Relaxed surfaces of AgSbSe (P-1)

Miller indices refer to the conventional cell with roughly a = 7.5 Å, b = 6.5 Å, c = 6.5 Å, alpha = 90.3°, beta = 89.6°, gamma = 88.4°. A slab's termination, or an adsorbate's site, needn't be the most stable one. Unless it was free, the lattice is the bulk crystal's, which may come from another functional.

A (011) slab (12 Ag, 12 Sb and 12 Se atoms), relaxed in r2SCAN+rVV10 with the first 12 atoms held:
36
Lattice="7.4536 0 0 -0.0858 9.3828 0 0 0 26.5543" pbc="T T F"
Se 2.421 3.461 11.758
Se 2.421 8.209 11.852
Sb 7.31 8.548 12.177
Sb 7.34 3.476 12.402
Ag 3.641 1.176 12.546
Ag 3.303 5.85 12.575
Ag 3.975 3.54 14.008
Ag 4.227 8.249 13.979
Sb 0.276 1.241 14.152
Sb 0.22 5.551 14.377
Se 5.109 5.89 14.702
Se 5.195 1.256 14.796
Se 2.201 8.133 7.136
Se 2.224 3.499 7.166
Sb 7.169 8.046 7.901
Sb 7.233 3.552 8.022
Ag 2.927 1.135 8.098
Ag 3.044 5.819 8.086
Ag 3.966 3.484 9.345
Ag 3.743 8.185 9.419
Sb 0.071 0.951 9.716
Sb 0.013 5.824 9.784
Se 4.938 1.144 10.112
Se 4.886 5.855 10.196
Se 2.678 3.572 16.443
Se 2.644 8.244 16.358
Sb 0.091 3.765 16.838
Sb 0.063 8.275 16.77
Ag 3.787 5.914 17.135
Ag 3.65 1.232 17.209
Sb 0.383 1.164 18.532
Ag 4.689 3.581 18.456
Ag 4.486 8.28 18.468
Sb 0.361 6.053 18.653
Se 5.391 1.217 19.388
Se 5.329 5.966 19.418

A (101) slab (24 Ag, 24 Sb and 24 Se atoms), relaxed in r2SCAN+rVV10 with the first 28 atoms held:
72
Lattice="9.8074 0 0 -0.6198 13.0412 0 0 0 29.3543" pbc="T T F"
Sb 1.858 1.416 12.226
Sb 2.098 5.125 12.185
Sb 1.548 7.936 12.226
Sb 1.789 11.645 12.185
Se 7.776 1.436 13.213
Se 7.466 7.957 13.213
Ag 6.323 3.594 13.519
Ag 6.013 10.114 13.519
Se 4.048 1.863 13.582
Ag 5.378 6.229 13.575
Se 3.738 8.384 13.582
Ag 5.068 12.75 13.575
Sb 0.189 1.429 14.579
Sb -0.121 7.949 14.579
Sb 9.308 5.092 14.816
Sb 8.999 11.613 14.816
Ag 4.12 0.291 15.82
Se 5.449 4.658 15.813
Ag 3.81 6.812 15.82
Se 5.139 11.178 15.813
Ag 3.175 2.927 15.876
Ag 2.865 9.448 15.876
Se 1.721 5.084 16.182
Se 1.411 11.605 16.182
Sb 7.399 1.396 17.21
Sb 7.64 5.105 17.17
Sb 7.089 7.916 17.21
Sb 7.33 11.625 17.17
Sb 5.98 7.1 7.296
Sb 5.788 2.214 7.436
Se 2.168 8.295 7.671
Se 2.062 1.626 7.929
Se 7.966 0.994 8.047
Sb 7.033 4.622 8.409
Se 7.807 8.476 8.51
Ag 0.253 7.081 8.867
Ag -0.092 2.657 9.116
Ag 0.899 9.92 9.152
Ag 0.261 12.865 9.204
Sb 4.129 7.9 9.317
Sb 3.994 1.732 9.65
Sb 3.61 5.1 9.778
Sb 3.442 11.851 9.786
Se 0.128 4.963 10.429
Ag 8.133 0.582 10.614
Ag 6.763 9.466 10.728
Se 6.015 4.959 10.874
Ag 8.04 6.968 10.852
Se -0.498 11.164 10.895
Se 5.638 11.741 11.193
Ag 8.328 3.289 11.534
Se 3.533 1.479 18.274
Se -0.074 1.862 18.284
Se 3.225 8.021 18.251
Se 9.409 8.233 18.431
Ag 1.499 5.834 18.649
Ag 0.997 12.581 18.593
Ag 1.994 10.003 19.324
Sb 5.547 4.8 19.561
Sb 5.464 7.704 19.589
Sb 5.675 1.107 19.731
Ag 2.897 3.543 19.691
Ag 8.809 10.376 19.674
Sb 5.193 11.239 19.866
Ag 9.079 0.269 20.111
Ag -0.086 3.646 20.115
Ag 8.941 6.437 20.202
Se 1.684 5.193 21.142
Se 1.299 11.76 21.092
Se 7.417 4.686 21.279
Se 7.27 11.531 21.421
Sb 3.631 12.421 21.905

A (111) slab (12 Ag, 12 Sb and 12 Se atoms), relaxed in r2SCAN+rVV10 with the first 12 atoms held:
36
Lattice="9.3832 0 0 4.7828 8.5622 0 0 0 24.877" pbc="T T F"
Ag 10.594 4.042 11.168
Ag 5.888 4.308 11.301
Sb 5.617 7.879 11.418
Sb 10.689 7.745 11.599
Se 5.945 1.671 12.404
Se 8.254 4.651 12.371
Se 1.197 1.658 12.506
Se 3.507 4.638 12.473
Sb 12.928 7.126 13.278
Sb 8.617 6.992 13.459
Ag 3.563 2.001 13.576
Ag 8.24 2.267 13.709
Ag 6.056 6.68 7.556
Ag 10.651 6.815 7.614
Sb 1.355 1.472 7.789
Sb 5.792 1.434 7.919
Se 13.057 7.013 8.195
Se 5.874 3.953 8.542
Se 10.653 3.995 8.45
Se 8.336 6.965 8.485
Sb 8.425 0.76 9.442
Sb 3.544 0.783 9.586
Ag 8.256 4.426 9.615
Ag 3.556 4.798 9.755
Ag 5.896 1.511 15.122
Ag 1.195 1.883 15.262
Sb 5.908 5.526 15.291
Sb 10.41 5.549 15.435
Se 3.578 2.357 16.335
Se 8.182 2.314 16.427
Se 5.898 7.906 16.392
Se 10.561 7.859 16.682
Sb 3.659 4.875 16.958
Sb 8.097 4.838 17.088
Ag 12.966 8.056 17.263
Ag 8.178 8.192 17.321

A (001) slab (16 Ag, 16 Sb and 16 Se atoms), relaxed in r2SCAN+rVV10 with the first 16 atoms held:
48
Lattice="6.528 0 0 0.5662 14.8965 0 0 0 28.0321" pbc="T T F"
Ag 6.25 3.988 12.087
Ag 6.533 11.436 12.087
Ag 3.573 3.417 12.676
Ag 3.856 10.866 12.676
Sb 4.928 0.281 13.756
Se 1.348 2.619 13.807
Sb 5.211 7.729 13.756
Se 1.632 10.068 13.807
Se 5.098 5.167 14.225
Se 5.381 12.615 14.225
Sb 1.235 0.058 14.276
Sb 1.519 7.506 14.276
Ag 2.874 4.369 15.356
Ag 3.157 11.818 15.356
Ag 0.196 3.799 15.945
Ag 0.479 11.247 15.945
Se 1.444 9.99 7.027
Se 5.149 4.718 7.25
Sb 1.441 7.44 7.517
Sb 5.074 7.304 7.582
Ag 3.361 10.157 8.604
Ag 3.319 4.493 8.954
Ag 6.686 4.369 9.263
Ag 0.701 10.918 9.36
Sb 1.709 7.705 10.395
Se 5.016 9.898 10.439
Se 4.803 2.447 10.453
Sb 5.377 7.288 10.465
Se 2.286 12.38 10.929
Se 1.945 5.12 10.974
Sb 5.895 14.845 10.955
Sb 1.669 0.017 11.386
Sb 4.777 7.769 16.646
Se 4.502 2.667 17.058
Sb 1.117 7.838 17.077
Se 4.726 10.303 17.103
Sb 4.737 0.082 17.637
Sb 1.069 0.499 17.567
Se 1.643 5.339 17.579
Se 1.997 12.785 17.593
Ag 6.312 11.765 18.672
Ag 6.288 3.418 18.769
Ag 3.127 3.294 19.078
Ag 3.651 12.526 19.428
Sb 1.372 0.482 20.45
Sb 5.005 0.346 20.515
Se 1.297 3.068 20.782
Se 5.568 12.693 21.005
